Relaxed structures from a DFT study of one W atom on free-standing pristine monolayer h-BN, at 4% biaxial tension

They can include metastable forms and reference structures, such as a clean host or a free molecule. Learned potentials proposed many of the starting structures, and made any amorphous part.

A slab (B36N36W), relaxed in r2SCAN+rVV10:
73
Lattice="15.5963 0 0 -7.7981 13.5068 0 0 0 14" pbc="T T F"
N 1.32 0.735 5.732
N 3.914 0.737 5.732
N 6.51 0.737 5.732
N 9.108 0.737 5.731
N 11.703 0.737 5.729
N 14.302 0.734 5.727
B 2.617 1.488 5.734
B 5.212 1.488 5.733
B 7.809 1.488 5.732
B 10.404 1.489 5.731
B 12.995 1.493 5.738
N 0.013 2.997 5.732
N 2.612 2.989 5.736
N 5.211 2.989 5.734
N 7.809 2.989 5.732
N 10.408 2.989 5.731
N 13.006 2.993 5.727
B -1.288 3.745 5.73
B 1.314 3.744 5.734
B 3.912 3.74 5.735
B 6.51 3.739 5.733
B 9.108 3.74 5.732
B 11.706 3.742 5.73
N -1.288 5.242 5.729
N 1.312 5.242 5.732
N 3.911 5.24 5.734
N 6.51 5.24 5.732
N 9.109 5.24 5.731
N 11.708 5.241 5.73
B -2.589 5.992 5.73
B 0.012 5.992 5.731
B 2.612 5.991 5.733
B 5.211 5.99 5.733
B 7.809 5.99 5.732
B 10.408 5.991 5.731
N -2.588 7.491 5.73
N 0.012 7.492 5.731
N 2.611 7.491 5.732
N 5.21 7.49 5.732
N 7.81 7.49 5.731
N 10.409 7.491 5.73
B -3.888 8.241 5.73
B -1.288 8.242 5.731
B 1.311 8.241 5.732
B 3.911 8.24 5.732
B 6.51 8.24 5.732
B 9.11 8.24 5.731
N -3.887 9.741 5.73
N -1.288 9.742 5.73
N 1.311 9.742 5.731
N 3.91 9.74 5.731
N 6.51 9.74 5.731
N 9.11 9.74 5.73
B -5.186 10.491 5.73
B -2.587 10.492 5.731
B 0.011 10.492 5.731
B 2.61 10.491 5.731
B 5.209 10.488 5.731
B 7.811 10.488 5.73
N -5.185 11.991 5.729
N -2.587 11.993 5.731
N 0.011 11.993 5.731
N 2.61 11.992 5.73
N 5.207 11.989 5.73
N 7.812 11.989 5.728
B -6.482 12.74 5.73
B -3.885 12.743 5.731
B -1.288 12.743 5.731
B 1.31 12.743 5.731
B 3.907 12.741 5.73
B 6.508 12.729 5.738
B 0.022 1.494 5.771
W 14.669 0.948 8.273

A slab (B36N36W, net moment 4 μB), relaxed in r2SCAN+rVV10:
73
Lattice="15.5963 0 0 -7.7981 13.5068 0 0 0 14" pbc="T T F"
N 1.305 0.73 5.729
N 3.9 0.735 5.726
N 6.498 0.736 5.727
N 9.096 0.736 5.727
N 11.693 0.735 5.726
N 14.288 0.73 5.729
B 2.603 1.484 5.727
B 5.2 1.487 5.727
B 7.797 1.487 5.728
B 10.394 1.487 5.727
B 12.99 1.484 5.727
N -0.001 2.994 5.727
N 2.603 2.987 5.725
N 5.199 2.987 5.727
N 7.797 2.987 5.728
N 10.394 2.988 5.727
N 12.991 2.987 5.725
B -1.312 3.747 5.735
B 1.309 3.747 5.735
B 3.902 3.739 5.728
B 6.498 3.738 5.728
B 9.095 3.738 5.728
B 11.692 3.739 5.728
N -1.303 5.244 5.728
N 1.3 5.244 5.728
N 3.899 5.239 5.729
N 6.498 5.239 5.729
N 9.096 5.239 5.729
N 11.695 5.239 5.729
B -2.604 5.992 5.729
B -0.001 5.993 5.729
B 2.601 5.992 5.729
B 5.199 5.99 5.729
B 7.797 5.989 5.729
B 10.395 5.99 5.729
N -2.602 7.491 5.729
N -0.001 7.491 5.729
N 2.599 7.491 5.729
N 5.198 7.49 5.729
N 7.797 7.49 5.729
N 10.396 7.49 5.729
B -3.901 8.241 5.729
B -1.302 8.241 5.729
B 1.299 8.241 5.729
B 3.899 8.241 5.729
B 6.497 8.24 5.73
B 9.096 8.24 5.73
N -3.9 9.74 5.729
N -1.301 9.741 5.729
N 1.298 9.741 5.729
N 3.897 9.74 5.729
N 6.497 9.74 5.73
N 9.097 9.74 5.73
B -5.2 10.489 5.729
B -2.601 10.491 5.729
B -0.001 10.491 5.729
B 2.598 10.491 5.729
B 5.197 10.489 5.729
B 7.797 10.49 5.731
N -5.198 11.989 5.728
N -2.6 11.991 5.728
N -0.001 11.992 5.728
N 2.597 11.991 5.728
N 5.196 11.989 5.728
N 7.797 11.99 5.732
B -6.497 12.737 5.73
B -3.899 12.741 5.728
B -1.301 12.742 5.728
B 1.298 12.742 5.728
B 3.896 12.741 5.728
B 6.494 12.737 5.73
B -0.001 1.474 5.77
W -0.001 2.522 8.275

A slab (B36N36W, net moment 4 μB), relaxed in r2SCAN+rVV10:
73
Lattice="15.5963 0 0 -7.7981 13.5068 0 0 0 14" pbc="T T F"
N 1.298 0.749 5.724
N 3.904 0.749 5.732
N 6.499 0.75 5.736
N 9.096 0.75 5.738
N 11.694 0.75 5.737
N 14.289 0.749 5.733
B -0.014 1.507 5.749
B 2.61 1.507 5.75
B 5.202 1.501 5.736
B 7.798 1.501 5.739
B 10.395 1.501 5.74
B 12.991 1.501 5.738
N -0.004 3.007 5.733
N 2.6 3.007 5.731
N 5.199 3.002 5.739
N 7.797 3.001 5.741
N 10.395 3.001 5.742
N 12.994 3.002 5.741
B -1.304 3.755 5.739
B 1.298 3.757 5.733
B 3.901 3.755 5.736
B 6.498 3.752 5.741
B 9.096 3.752 5.743
B 11.694 3.752 5.743
N -1.302 5.254 5.739
N 1.298 5.254 5.734
N 3.898 5.254 5.736
N 6.497 5.252 5.741
N 9.096 5.252 5.744
N 11.695 5.252 5.743
B -2.602 6.003 5.742
B -0.003 6.004 5.737
B 2.599 6.004 5.735
B 5.198 6.003 5.739
B 7.797 6.002 5.743
B 10.396 6.002 5.743
N -2.601 7.503 5.74
N -0.002 7.504 5.737
N 2.598 7.504 5.735
N 5.197 7.503 5.738
N 7.797 7.502 5.742
N 10.396 7.503 5.742
B -3.9 8.252 5.74
B -1.301 8.254 5.739
B 1.298 8.254 5.736
B 3.898 8.253 5.737
B 6.497 8.252 5.74
B 9.097 8.252 5.741
N -3.9 9.752 5.737
N -1.301 9.754 5.737
N 1.298 9.754 5.736
N 3.897 9.754 5.735
N 6.496 9.752 5.737
N 9.096 9.753 5.738
B -5.199 10.5 5.737
B -2.6 10.503 5.737
B -0.001 10.505 5.737
B 2.597 10.504 5.735
B 5.196 10.503 5.736
B 7.795 10.5 5.737
N -5.197 12.001 5.732
N -2.599 12.004 5.734
N -0.001 12.005 5.736
N 2.597 12.005 5.735
N 5.196 12.004 5.734
N 7.793 12.001 5.732
B -6.5 12.741 5.746
B -3.896 12.753 5.733
B -1.299 12.756 5.736
B 1.298 12.756 5.737
B 3.896 12.756 5.736
B 6.492 12.753 5.733
W 1.314 0.801 8.276

A slab (B36N36W, net moment 4 μB), relaxed in r2SCAN+rVV10:
73
Lattice="15.5963 0 0 -7.7981 13.5068 0 0 0 14" pbc="T T F"
N 1.3 0.749 5.726
N 14.283 0.75 5.729
N 3.899 0.752 5.728
N 6.495 0.753 5.729
N 9.092 0.753 5.729
N 11.689 0.752 5.728
B 2.608 1.508 5.736
B 5.198 1.504 5.729
B 7.794 1.503 5.729
B 10.391 1.503 5.729
B 12.986 1.503 5.731
N -0.007 3.013 5.729
N 2.597 3.008 5.725
N 5.195 3.004 5.729
N 7.793 3.004 5.729
N 10.392 3.004 5.73
N 12.99 3.005 5.732
B -1.308 3.759 5.731
B 1.295 3.76 5.727
B 3.897 3.757 5.728
B 6.495 3.755 5.729
B 9.093 3.754 5.73
B 11.691 3.755 5.731
N -1.306 5.258 5.728
N 1.295 5.257 5.726
N 3.895 5.256 5.727
N 6.494 5.255 5.728
N 9.093 5.255 5.729
N 11.692 5.255 5.73
B -2.606 6.006 5.729
B -0.006 6.007 5.728
B 2.595 6.007 5.727
B 5.195 6.006 5.728
B 7.793 6.005 5.729
B 10.392 6.005 5.73
N -2.605 7.506 5.729
N -0.005 7.507 5.728
N 2.594 7.507 5.727
N 5.194 7.506 5.728
N 7.793 7.505 5.728
N 10.392 7.505 5.729
B -3.904 8.255 5.729
B -1.305 8.257 5.729
B 1.295 8.257 5.728
B 3.894 8.256 5.728
B 6.493 8.255 5.728
B 9.093 8.255 5.729
N -3.903 9.756 5.729
N -1.305 9.757 5.729
N 1.294 9.757 5.728
N 3.894 9.757 5.727
N 6.493 9.755 5.727
N 9.093 9.755 5.729
B -5.202 10.503 5.729
B -2.604 10.506 5.729
B -0.005 10.507 5.729
B 2.594 10.507 5.728
B 5.193 10.506 5.727
B 7.792 10.503 5.728
N -5.2 12.004 5.728
N -2.603 12.007 5.729
N -0.005 12.008 5.729
N 2.594 12.008 5.728
N 5.192 12.007 5.726
N 7.791 12.004 5.725
B -6.501 12.744 5.736
B -3.901 12.756 5.729
B -1.303 12.758 5.729
B 1.294 12.759 5.729
B 3.892 12.758 5.728
B 6.488 12.755 5.727
B -0.016 1.509 5.769
W 0.917 0.976 8.275

A slab (B36N36W), relaxed in r2SCAN+rVV10:
73
Lattice="15.5963 0 0 -7.7981 13.5068 0 0 0 14" pbc="T T F"
N 11.637 0.809 6.241
B 10.338 1.536 6.237
B 12.887 1.633 6.221
N 10.347 3.028 6.221
N 12.93 3.099 6.178
N -0.068 3.167 6.166
B 1.274 3.837 6.233
B 9.051 3.757 6.238
B 11.639 3.801 6.194
B -1.36 3.862 6.165
N 9.069 5.242 6.227
N -1.32 5.323 6.183
N 1.295 5.317 6.229
N 11.676 5.272 6.189
B -2.613 6.028 6.186
B 10.382 5.982 6.198
B -0.003 6.055 6.209
N 10.423 7.447 6.186
N -2.574 7.497 6.188
N 0.018 7.539 6.224
B -3.864 8.196 6.184
B 9.13 8.161 6.25
B -1.279 8.264 6.212
N -3.821 9.663 6.216
N -1.265 9.756 6.232
N 6.453 0.749 6.31
N 9.053 0.77 6.257
N 14.178 0.941 6.272
B 7.748 1.508 6.277
B -0.103 1.729 6.275
N 5.15 2.997 6.314
N 7.751 3.003 6.269
N 2.564 3.054 6.303
B 6.454 3.746 6.284
B 3.87 3.777 6.294
N 6.468 5.244 6.273
N 3.884 5.277 6.274
B 2.602 6.048 6.259
B 5.185 6.012 6.28
B 7.773 5.984 6.256
N 2.613 7.543 6.272
N 5.197 7.511 6.299
N 7.794 7.466 6.277
B 6.503 8.239 6.34
B 1.319 8.288 6.254
B 3.917 8.286 6.305
N 1.324 9.783 6.263
N 3.929 9.793 6.335
B -2.559 10.476 6.254
B 0.022 10.521 6.252
B 2.619 10.538 6.289
N -2.57 11.985 6.308
N 0.001 12.018 6.262
N 2.584 12.039 6.27
B -1.3 12.756 6.287
B 1.281 12.78 6.261
B 3.857 12.805 6.278
B 5.136 1.488 6.355
N 9.182 9.602 6.375
B -5.093 10.334 6.408
B 5.237 10.537 6.427
N 5.163 12.071 6.381
N 3.827 0.724 6.454
B 2.527 1.556 6.452
N 6.526 9.729 6.489
B -3.866 12.695 6.489
N 1.138 1.028 6.581
B 6.287 12.993 6.612
N -5.004 11.772 6.71
B 7.908 10.261 6.792
B -6.137 12.064 7.496
N 8.215 11.392 7.608
W -7.627 13.36 7.835

A slab (B36N36W, net moment 2 μB), relaxed in r2SCAN+rVV10:
73
Lattice="15.5963 0 0 -7.7981 13.5068 0 0 0 14" pbc="T T F"
N 1.261 1.092 6.084
N 14.251 0.87 6.25
B -0.054 1.722 6.207
B 6.356 12.832 6.237
B 2.595 1.638 6.307
B 12.951 1.575 6.339
N -0.045 3.16 6.324
W -7.134 12.8 6.319
N 3.845 0.762 6.417
N 6.462 0.76 6.42
N 9.066 0.766 6.401
N 11.665 0.787 6.369
B 5.162 1.512 6.417
B 7.767 1.511 6.408
B 10.367 1.522 6.386
N 5.173 3.018 6.405
N 7.771 3.003 6.402
N 10.372 3.014 6.384
N 2.603 3.111 6.367
N 12.966 3.062 6.36
B 9.073 3.749 6.392
B -1.345 3.848 6.36
B 3.901 3.818 6.399
B 6.476 3.756 6.404
B 11.669 3.774 6.376
B 1.291 3.858 6.355
N 6.48 5.249 6.406
N 9.084 5.234 6.39
N -1.317 5.317 6.381
N 1.296 5.331 6.385
N 3.897 5.303 6.405
N 11.691 5.254 6.379
B -2.612 6.024 6.383
B 5.197 6.027 6.41
B 7.783 5.98 6.407
B 10.394 5.968 6.379
B -0.009 6.062 6.388
B 2.603 6.062 6.403
N 10.421 7.438 6.375
N -2.589 7.503 6.387
N 0 7.546 6.399
N 5.195 7.517 6.423
N 7.793 7.458 6.431
N 2.601 7.55 6.416
B 9.123 8.143 6.419
B -3.884 8.204 6.389
B -1.3 8.273 6.399
B 1.302 8.294 6.411
B 3.906 8.286 6.433
N -3.865 9.689 6.416
N -1.3 9.769 6.41
N 1.298 9.787 6.414
N 3.906 9.784 6.445
B -2.599 10.492 6.427
B -0.005 10.528 6.413
B 2.599 10.535 6.422
N -2.62 12.007 6.444
N -0.024 12.025 6.414
N 2.567 12.033 6.411
N 5.138 12.04 6.374
B -1.322 12.769 6.423
B 1.271 12.778 6.41
B 3.852 12.788 6.386
B 6.498 8.242 6.466
N 9.157 9.584 6.519
B -5.161 10.35 6.516
B 5.216 10.521 6.481
B -3.911 12.744 6.503
N 6.507 9.724 6.584
N -5.164 11.853 6.664
B 7.881 10.26 6.922
N 8.184 11.387 7.759
B -6.124 12.024 7.916

A slab (B36N36W, net moment 2 μB), relaxed in r2SCAN+rVV10:
73
Lattice="15.5963 0 0 -7.7981 13.5068 0 0 0 14" pbc="T T F"
N 6.506 0.737 6.221
N 9.088 0.737 6.221
B 5.213 1.488 6.242
B 7.797 1.489 6.224
B 10.38 1.488 6.242
N 7.797 2.987 6.23
B 6.496 3.737 6.235
B 9.097 3.737 6.235
N 3.901 5.249 6.233
N 6.498 5.235 6.226
N 9.095 5.235 6.226
N 11.692 5.249 6.233
N -1.326 5.325 6.216
N 1.323 5.325 6.216
B -2.62 6.031 6.196
B -0.001 6.049 6.209
B 2.618 6.031 6.196
B 5.2 5.985 6.218
B 7.797 5.979 6.22
B 10.393 5.985 6.218
N -2.606 7.514 6.179
N -0.001 7.528 6.179
N 2.604 7.514 6.179
N 5.198 7.483 6.199
N 7.797 7.476 6.21
N 10.396 7.483 6.199
B -3.9 8.236 6.187
B 3.898 8.236 6.187
B 6.497 8.221 6.203
B 9.096 8.221 6.203
B -1.305 8.262 6.178
B 1.302 8.262 6.178
N -3.885 9.72 6.182
N 3.882 9.72 6.183
N 6.493 9.716 6.203
N 9.101 9.716 6.203
N -1.298 9.752 6.182
N 1.295 9.752 6.182
B -5.174 10.443 6.183
B 5.172 10.443 6.183
B -2.593 10.488 6.185
B -0.001 10.501 6.187
B 2.59 10.488 6.185
B 7.797 10.454 6.223
N -5.141 11.914 6.182
N 5.138 11.914 6.183
N -2.583 11.986 6.198
N -0.001 11.996 6.199
N 2.58 11.986 6.199
N 7.797 11.963 6.243
B -3.871 12.725 6.212
B -1.293 12.745 6.207
B 1.29 12.745 6.207
B 3.869 12.725 6.213
N 3.93 0.732 6.256
N 11.663 0.731 6.257
N 5.198 2.99 6.254
N 10.396 2.99 6.255
B 3.893 3.744 6.288
B 11.701 3.744 6.288
B -6.407 12.645 6.266
B 6.404 12.645 6.267
B 2.633 1.475 6.393
B 12.961 1.475 6.394
N 2.587 3.01 6.395
N 13.006 3.01 6.396
N 1.471 0.57 6.509
N 14.122 0.57 6.511
B -1.332 3.874 6.457
B 1.329 3.874 6.457
N -0.002 3.367 6.837
W 0 0.509 7.801
B -0.001 2.38 7.822

A slab (B36N36W, net moment 4 μB), relaxed in r2SCAN+rVV10:
73
Lattice="15.5963 0 0 -7.7981 13.5068 0 0 0 14" pbc="T T F"
W -0.001 0.515 6.203
B -0.002 2.387 6.179
N -0.001 3.376 7.162
N 1.47 0.579 7.494
N 14.123 0.579 7.493
B -1.332 3.883 7.542
B 1.329 3.883 7.542
B 2.633 1.484 7.607
B 12.961 1.484 7.607
N 2.587 3.019 7.604
N 13.006 3.019 7.604
N 3.93 0.74 7.742
N 11.663 0.74 7.742
N 5.197 2.998 7.744
N 10.396 2.998 7.744
B 3.893 3.753 7.711
B 11.701 3.753 7.711
B -6.407 12.654 7.736
B 6.404 12.654 7.736
N 6.506 0.746 7.778
N 9.088 0.746 7.778
B 5.213 1.497 7.757
B 7.797 1.498 7.775
B 10.38 1.497 7.757
N 7.797 2.996 7.768
B 6.496 3.746 7.763
B 9.097 3.746 7.763
N 6.498 5.243 7.772
N 9.095 5.243 7.772
N -1.326 5.334 7.783
N 1.323 5.334 7.783
N 3.901 5.258 7.766
N 11.692 5.258 7.766
B -2.62 6.04 7.803
B 2.618 6.04 7.802
B 5.2 5.994 7.78
B 7.797 5.988 7.779
B 10.393 5.994 7.781
B -0.001 6.058 7.79
N -2.606 7.523 7.82
N -0.001 7.537 7.82
N 2.604 7.523 7.819
N 5.198 7.492 7.799
N 7.797 7.485 7.789
N 10.396 7.492 7.8
B -3.9 8.245 7.812
B 3.898 8.245 7.811
B 6.497 8.23 7.796
B 9.096 8.23 7.796
B -1.305 8.271 7.821
B 1.302 8.271 7.821
N -3.885 9.729 7.817
N 3.882 9.729 7.816
N 6.493 9.725 7.797
N 9.101 9.725 7.798
N -1.298 9.761 7.817
N 1.295 9.761 7.816
B -5.174 10.452 7.817
B -2.593 10.497 7.814
B -0.001 10.51 7.811
B 2.59 10.497 7.813
B 5.172 10.452 7.817
B 7.797 10.462 7.778
N -5.141 11.923 7.818
N 5.138 11.923 7.818
N -2.583 11.995 7.8
N -0.001 12.005 7.799
N 2.58 11.995 7.8
N 7.797 11.971 7.76
B -3.871 12.734 7.787
B 3.869 12.734 7.786
B -1.293 12.754 7.792
B 1.29 12.754 7.791
